Relaxed structures: Cr(110) on HfC(110) (rock salt structure)

The metal film is strained to fit the substrate, and the learned potential PET-MAD placed it. DFT then relaxed the substrate's upper half and the film's two nearest planes, with the rest of the film rigid.

The substrate's slab alone (15 C and 15 Hf atoms), relaxed in r2SCAN+rVV10:
30
Lattice="3.2741 4.6302 0 -6.5481 4.6302 0 0 0 25.5823" pbc="T T F"
C -3.274 2.315 5.5
C 0 2.315 5.5
C -3.274 6.945 5.5
Hf 0 0.001 5.58
Hf -3.274 4.631 5.58
Hf 0 4.631 5.58
C -4.911 4.631 7.022
C -1.637 4.631 7.022
C 1.637 4.631 7.022
Hf -1.637 2.316 7.056
Hf 1.637 2.316 7.056
Hf -1.637 6.946 7.056
Hf 0 0 8.716
C -3.274 2.315 8.716
C 0 2.315 8.716
Hf -3.274 4.63 8.716
Hf 0 4.63 8.716
C -3.274 6.945 8.716
Hf -1.637 2.316 10.376
Hf 1.637 2.316 10.376
C -4.911 4.631 10.41
C -1.637 4.631 10.41
C 1.637 4.631 10.41
Hf -1.637 6.946 10.376
Hf 0 0.001 11.851
C -3.274 2.315 11.931
C 0 2.315 11.931
Hf -3.274 4.631 11.851
Hf 0 4.631 11.851
C -3.274 6.945 11.931

The strained film alone (32 Cr atoms), relaxed in r2SCAN+rVV10:
32
Lattice="3.2741 4.6302 0 -6.5481 4.6302 0 0 0 25.5823" pbc="T T F"
Cr -1.44 1.475 13.998
Cr 1.016 1.475 13.998
Cr -4.714 3.79 13.998
Cr -2.258 3.79 13.998
Cr 0.197 3.79 13.998
Cr 2.653 3.79 13.998
Cr -3.077 6.105 13.998
Cr -0.621 6.105 13.998
Cr 0.198 0.318 16.113
Cr -3.076 2.633 16.113
Cr -0.621 2.633 16.113
Cr 1.835 2.633 16.113
Cr -3.895 4.948 16.113
Cr -1.439 4.948 16.113
Cr 1.016 4.948 16.113
Cr -2.258 7.263 16.113
Cr -1.439 1.475 18.228
Cr 1.016 1.475 18.228
Cr -4.713 3.79 18.228
Cr -2.258 3.79 18.228
Cr 0.198 3.79 18.228
Cr 2.653 3.79 18.228
Cr -3.076 6.105 18.228
Cr -0.621 6.105 18.228
Cr 0.198 0.318 20.31
Cr -3.076 2.633 20.31
Cr -0.621 2.633 20.311
Cr 1.835 2.633 20.31
Cr -3.895 4.948 20.311
Cr -1.439 4.948 20.31
Cr 1.016 4.948 20.311
Cr -2.258 7.263 20.311
